Relaxed structures: amorphous Fe82B10Co8

A learned potential made each cell by melting and quenching, and DFT then relaxed it at 0 K.

A cell of the glass, with its volume free (10 B, 8 Co and 82 Fe atoms), relaxed in r2SCAN:
100
Lattice="10.4203 0 0 0 10.4203 0 0 0 10.4203" pbc="T T T"
Fe 2.425 3.817 0.02
Fe 10.015 7.972 0.077
Fe 6.273 0.618 0.547
B 9.323 4.173 0.536
Fe 1.362 6.204 0.491
Fe 3.659 10.161 0.548
Co 4.148 2.193 0.559
Fe 8.177 2.236 0.657
Fe 4.78 4.603 0.706
Fe 0.93 9.994 0.76
Fe 7.309 4.783 0.872
Fe 5.799 8.862 1.404
Co 3.12 8.138 1.51
Fe 2.003 1.651 1.578
Fe 0.725 3.896 1.612
Fe 7.7 7.208 1.565
Fe 8.815 9.356 1.846
Fe 9.623 5.757 2.03
Fe 6.045 2.952 2.075
Fe 3.061 5.815 2.15
Fe 5.315 6.624 2.064
Fe 10.047 1.169 2.175
Fe 0.776 7.748 2.232
Fe 4.617 0.919 2.578
Co 3.273 3.357 2.571
Fe 8.662 3.481 2.57
Fe 7.398 1.059 2.658
B 1.103 5.682 2.908
Fe 2.266 9.981 2.892
Fe 7.264 5.408 3.305
Fe 4.384 8.846 3.435
Fe 5.017 4.662 3.476
B 2.918 1.557 3.599
Fe 8.865 7.477 3.688
Co 0.562 3.685 3.875
Fe 6.436 7.789 3.884
Fe 0.197 9.02 4.102
Co 8.516 9.926 4.08
Fe 0.979 1.144 4.216
Fe 2.373 7.755 4.227
Fe 9.043 1.887 4.324
Fe 2.557 4.988 4.352
Fe 6.011 10.348 4.405
Fe 6.894 2.945 4.54
Fe 4.531 2.6 4.562
Co 4.46 6.488 4.722
Fe 9.043 4.546 4.782
Fe 0.354 6.437 4.811
B 1.7 9.878 5.058
Fe 3.63 0.197 5.162
Fe 2.31 2.723 5.328
Fe 7.922 6.454 5.596
B 5.534 1.362 5.784
Fe 6.127 4.949 5.849
Fe 7.326 8.847 5.809
B 5.997 7.125 5.976
Fe 9.916 10.4 6.043
Fe 7.665 1.042 6.129
Fe 0.017 2.575 6.056
Fe 2.521 6.513 6.347
Fe 4.37 8.409 6.26
Fe 3.772 4.326 6.434
Fe 9.606 7.993 6.426
Co 0.929 4.762 6.489
Fe 1.598 8.639 6.62
Fe 8.21 3.35 6.741
Fe 1.606 0.769 6.838
Fe 3.768 1.767 7.046
Fe 5.731 10.27 7.129
Fe 5.941 2.758 7.223
Fe 9.205 5.603 7.422
Fe 4.8 6.375 7.618
Fe 7.128 7.281 7.82
Fe 1.739 3.077 7.932
B 10.076 3.55 7.871
Fe 8.291 9.669 7.85
Fe 3.255 9.851 8
Fe 9.789 1.429 8.056
B 3.162 7.634 8.063
Fe 0.674 7.005 8.31
Fe 6.568 4.911 8.458
Fe 2.533 5.436 8.483
B 9.118 7.769 8.518
Fe 0.299 9.593 8.512
Fe 7.41 1.358 8.689
Fe 4.112 3.529 8.787
Fe 4.867 1.019 9.043
Fe 8.446 3.633 9.13
B 6.469 10.005 9.056
Fe 4.963 8.59 9.195
Fe 2.259 1.21 9.393
Fe 0.305 4.759 9.359
Fe 2.138 8.413 9.709
Co 8.694 6.121 9.808
Fe 6.172 2.984 9.931
Fe 7.69 8.639 9.973
Fe 6.196 6.668 10.119
Fe 9.174 0.224 10.173
Fe 0.159 2.399 10.177
Fe 3.765 6.56 10.166

A cell of the glass, with its volume free (10 B, 8 Co and 82 Fe atoms), relaxed in r2SCAN:
100
Lattice="10.4186 0 0 0 10.4186 0 0 0 10.4186" pbc="T T T"
Fe 1.934 2.337 0.048
Fe 1.952 8.772 0.01
Fe 7.219 9.577 0.285
Fe 7.385 6.776 0.357
Fe 0.395 0.244 0.622
Fe 3.234 4.665 0.587
Fe 4.407 2.064 0.791
B 6.372 3.013 0.849
B 5.855 8.207 1.024
Fe 0.919 4.485 1.344
Fe 9.342 8.889 1.315
Fe 8.344 2.801 1.413
Fe 2.507 0.443 1.579
Fe 5.079 6.382 1.598
Fe 2.089 6.7 1.569
Fe 3.717 8.506 1.639
B 8.845 0.716 1.749
Fe 6.559 1.147 1.81
Fe 9.624 6.546 1.825
Fe 0.205 2.18 1.939
Fe 7.308 4.985 1.88
B 4.451 0.269 1.954
Fe 5.04 3.961 2.217
Fe 2.672 3.059 2.475
Fe 1.155 8.796 2.481
Fe 7.282 7.53 2.596
Fe 5.757 9.386 2.608
Fe 9.452 4.301 2.861
Co 7.933 9.908 3.054
Fe 3.394 5.71 3.22
Fe 10.196 0.131 3.256
B 2.771 7.763 3.34
Fe 4.417 1.68 3.451
Fe 0.915 6.622 3.65
Fe 8.666 1.875 3.695
Co 1.788 0.988 3.787
Fe 6.792 3.367 3.88
Fe 9.413 8.251 3.941
Fe 3.443 9.785 3.907
Fe 0.84 3.279 4.016
Fe 6.025 5.75 3.956
Fe 4.771 7.732 3.982
Fe 8.519 6.028 4.138
Fe 6.387 0.703 4.393
Fe 4.297 3.987 4.516
B 0.068 5.039 4.627
Fe 7.046 8.403 4.887
Co 2.147 5.01 5.142
Fe 0.781 9.295 5.147
Fe 8.929 3.965 5.315
B 4.337 0.667 5.449
Fe 2.55 7.719 5.429
Fe 8.625 0.02 5.517
Fe 0.172 1.579 5.526
Fe 2.722 2.195 5.49
Co 5.248 2.43 5.783
Fe 4.266 6.146 5.818
Fe 0.16 6.591 5.937
Fe 4.867 9.167 5.987
Fe 6.37 4.707 6.147
Fe 7.658 2.307 6.162
Fe 8.006 6.612 6.393
Co 2.514 10.299 6.368
Fe 0.677 4.019 6.624
Fe 9.339 8.533 6.736
Fe 6.283 0.522 6.751
Fe 3.448 3.889 6.915
B 7.219 8.975 6.864
Fe 5.864 7.301 7.115
Fe 0.269 0.019 7.311
Fe 2.208 6.104 7.445
Fe 1.304 8.303 7.627
Fe 4.125 1.079 7.714
Fe 9.511 2.12 7.671
Fe 8.726 4.413 7.665
Fe 1.664 2.148 7.83
Fe 5.955 3.184 7.921
Fe 3.662 8.515 8.069
Fe 8.231 10.415 8.121
Fe 4.547 5.505 8.227
Fe 9.842 6.521 8.219
Co 5.865 9.452 8.42
Co 6.991 5.647 8.551
Fe 7.823 7.993 8.679
Fe 2.213 0.137 9.046
B 0.239 0.998 9.128
Fe 3.824 3.111 9.13
Fe 1.404 4.469 9.056
Fe 10.043 9.112 9.293
Fe 6.232 1.359 9.539
Fe 7.701 3.322 9.621
Fe 5.432 7.473 9.616
Co 10.157 2.914 9.841
Fe 3.204 6.766 9.77
Fe 0.785 6.685 10.074
Fe 8.729 1.033 10.162
Fe 9.237 5.076 10.232
B 9.25 7.326 10.164
Fe 5.655 4.642 10.252
Fe 4.605 9.967 10.366

A cell of the glass, with its volume free (10 B, 8 Co and 82 Fe atoms), relaxed in r2SCAN:
100
Lattice="10.4084 0 0 0 10.4084 0 0 0 10.4084" pbc="T T T"
Fe 0.79 1.487 0.046
Fe 6.584 5.79 0.105
Fe 2.569 5.92 0.127
B 2.191 10.356 0.089
Co 8.776 4.917 0.313
Fe 4.754 7.202 0.347
Fe 10.313 6.898 0.354
Fe 7.137 3.142 0.465
Fe 3.47 1.7 0.576
Fe 2.362 8.22 0.683
Fe 0.591 4.162 0.797
Fe 6.633 8.892 0.862
B 5.412 2.164 1.003
Fe 4.846 4.357 1.03
B 9.69 0.859 1.307
Fe 9.05 9.233 1.392
Co 8.112 7.073 1.468
Fe 7.577 0.951 1.674
Fe 5.276 0.269 1.886
Fe 0.776 9.754 1.865
Fe 2.72 3.989 2.085
Fe 2.9 10.388 2.14
Fe 9.238 2.892 2.166
Fe 1.315 6.264 2.295
Fe 1.153 1.807 2.395
Fe 9.523 5.515 2.413
Fe 3.615 6.341 2.405
Co 4.489 8.592 2.367
Fe 7.309 4.794 2.562
Fe 6.234 2.702 2.788
Fe 6.036 6.889 2.754
Co 3.985 2.139 2.868
Fe 7.551 9.04 3.133
Fe 10.11 7.934 3.328
Fe 9.428 0.319 3.358
Fe 0.824 4.124 3.441
Co 2.226 8.393 3.422
Fe 4.949 4.615 3.525
Fe 6.047 0.626 4.011
Fe 8.054 2.085 4.174
B 10.306 5.924 4.266
Fe 8.169 6.708 4.289
Fe 3.868 10.041 4.336
Fe 1.153 10.322 4.527
Fe 2.334 2.125 4.609
Fe 10.353 2.236 4.613
Fe 9.056 4.334 4.555
Fe 4.095 7.381 4.603
Fe 2.938 4.446 4.745
B 7.774 0.005 4.839
Fe 1.759 6.473 4.759
Fe 6.156 8.706 4.91
Fe 6.799 3.919 5.001
B 0.81 8.336 5.139
Fe 4.62 2.203 5.29
Fe 9.094 8.924 5.324
Fe 6.041 6.165 5.405
B 4.796 4.293 5.583
B 5.184 0.14 5.903
Fe 0.714 4.305 5.99
Fe 6.793 1.663 6.1
Fe 9.164 0.734 6.164
Fe 10.131 6.83 6.254
Fe 3.008 0.343 6.437
Fe 2.38 7.907 6.534
Co 1.104 1.716 6.611
Fe 4.038 5.909 6.625
Fe 8.119 5.321 6.691
Fe 7.539 7.621 6.669
Fe 9.012 3.029 6.864
Fe 4.789 8.633 6.921
Co 0.648 9.511 6.872
Fe 7.048 9.947 6.934
Fe 3.247 3.259 7.098
Fe 5.851 3.739 7.217
Fe 2.026 5.473 7.713
Fe 4.958 0.983 7.796
Fe 6.041 6.404 8.036
Fe 9.05 9.022 8.009
Fe 10.15 0.938 8.323
Co 9.859 5.098 8.33
Fe 7.438 1.843 8.369
Fe 0.841 3.243 8.375
Fe 2.387 9.464 8.523
Fe 0.899 7.363 8.596
Fe 3.585 7.392 8.689
Fe 2.622 1.408 8.761
Fe 7.464 4.311 8.772
Fe 8.379 6.774 8.914
Fe 4.399 5.081 8.992
Fe 6.447 8.661 8.961
Fe 5.058 2.839 9.377
B 1.021 5.216 9.488
Fe 9.269 2.771 9.734
Fe 2.638 3.646 9.843
Fe 8.416 0.173 9.894
Fe 0.275 9.365 9.9
Fe 6.056 0.702 9.99
B 8.541 8.463 10.033
Fe 4.19 9.617 10.213

A cell of the glass, with its volume free (10 B, 8 Co and 82 Fe atoms), relaxed in r2SCAN:
100
Lattice="10.4228 0 0 0 10.4228 0 0 0 10.4228" pbc="T T T"
Co 7.888 7.307 0.045
Fe 0.952 2 0.219
Fe 3.61 6.001 0.416
Fe 5.487 10.295 0.394
Co 10.163 5.804 0.511
Fe 9.424 0.671 0.587
B 4.973 3.731 0.582
Fe 5.346 7.939 0.894
Fe 10.341 8.443 0.915
Fe 5.949 5.656 1.074
Fe 2.889 8.69 1.097
Fe 7.766 9.377 1.111
Fe 9.277 3.498 1.343
Co 1.627 6.725 1.342
Fe 1.426 4.156 1.396
Fe 6.868 3.511 1.555
Co 1.281 0.032 1.683
Fe 5 1.804 1.829
Fe 2.588 1.892 2.007
Fe 8.311 5.692 1.979
Fe 7.653 1.24 2.3
Fe 4.004 4.158 2.331
B 8.805 7.941 2.321
B 10.304 7.047 2.631
Fe 5.798 9.755 2.594
Fe 10.41 2.023 2.733
Fe 6.794 7.564 2.725
Fe 9.707 9.998 2.858
Fe 4.244 7.092 2.955
Fe 1.521 8.594 3.159
Fe 3.558 10.162 3.161
Fe 10.388 4.957 3.312
Fe 6.235 5.413 3.411
Fe 2.197 5.935 3.365
Fe 6.014 3.114 3.744
Fe 1.959 3.427 3.671
Fe 8.363 3.68 3.77
Fe 3.903 2.06 4.052
Fe 7.808 9.322 4.11
Fe 1.644 0.816 4.201
Fe 8.689 6.743 4.156
Fe 6.07 0.855 4.468
Fe 5.054 8.714 4.637
Fe 4.031 4.648 4.725
Fe 8.591 1.163 4.885
B 5.142 6.54 4.932
Fe 0.577 7.236 4.888
Fe 10.42 3.055 4.99
Fe 0.001 9.655 5.135
Fe 1.476 4.937 5.41
B 7.079 2.584 5.452
Fe 6.947 4.709 5.516
Fe 2.54 8.987 5.483
Co 6.912 7.25 5.624
Fe 3.177 6.717 5.723
Fe 2.423 2.514 5.943
Fe 4.167 0.416 5.988
Fe 9.459 5.368 6.017
Fe 5.062 2.962 6.085
B 1.916 0.388 6.301
Fe 6.672 9.678 6.254
Co 0.192 1.327 6.432
Fe 9.117 7.934 6.479
Fe 8.662 2.9 6.762
Fe 5.195 5.564 6.85
Fe 4.831 8.143 7.017
Co 8.781 10.294 7.016
Fe 6.691 1.463 7.247
Fe 2.964 4.401 7.235
Fe 1.189 6.531 7.209
Fe 0.52 3.853 7.353
Fe 0.745 9.156 7.361
B 2.66 8.084 7.489
Fe 7.574 6.085 7.623
Co 2.899 10.063 7.935
Fe 4.085 2.069 8.036
Fe 6.71 3.825 7.963
B 8.901 4.525 8.073
Fe 7.382 8.368 8.146
Fe 1.742 1.828 8.292
Fe 3.484 6.438 8.328
Fe 5.263 10.3 8.358
Fe 9.8 1.248 8.628
Fe 9.743 6.556 8.697
Fe 4.595 4.389 8.991
Fe 9.459 9.108 9.13
Fe 5.832 6.631 9.187
Fe 7.475 0.193 9.312
Fe 1.704 5.042 9.377
Fe 3.959 8.557 9.4
Fe 10.12 3.696 9.526
Fe 1.553 7.651 9.452
Fe 7.98 2.565 9.723
B 6.23 8.773 9.695
Fe 5.629 2.038 9.831
Fe 1.136 10.061 9.763
B 6.342 4.01 10.012
Fe 8.037 5.029 9.956
Fe 3.302 0.636 10.286
Fe 3.14 3.106 10.338
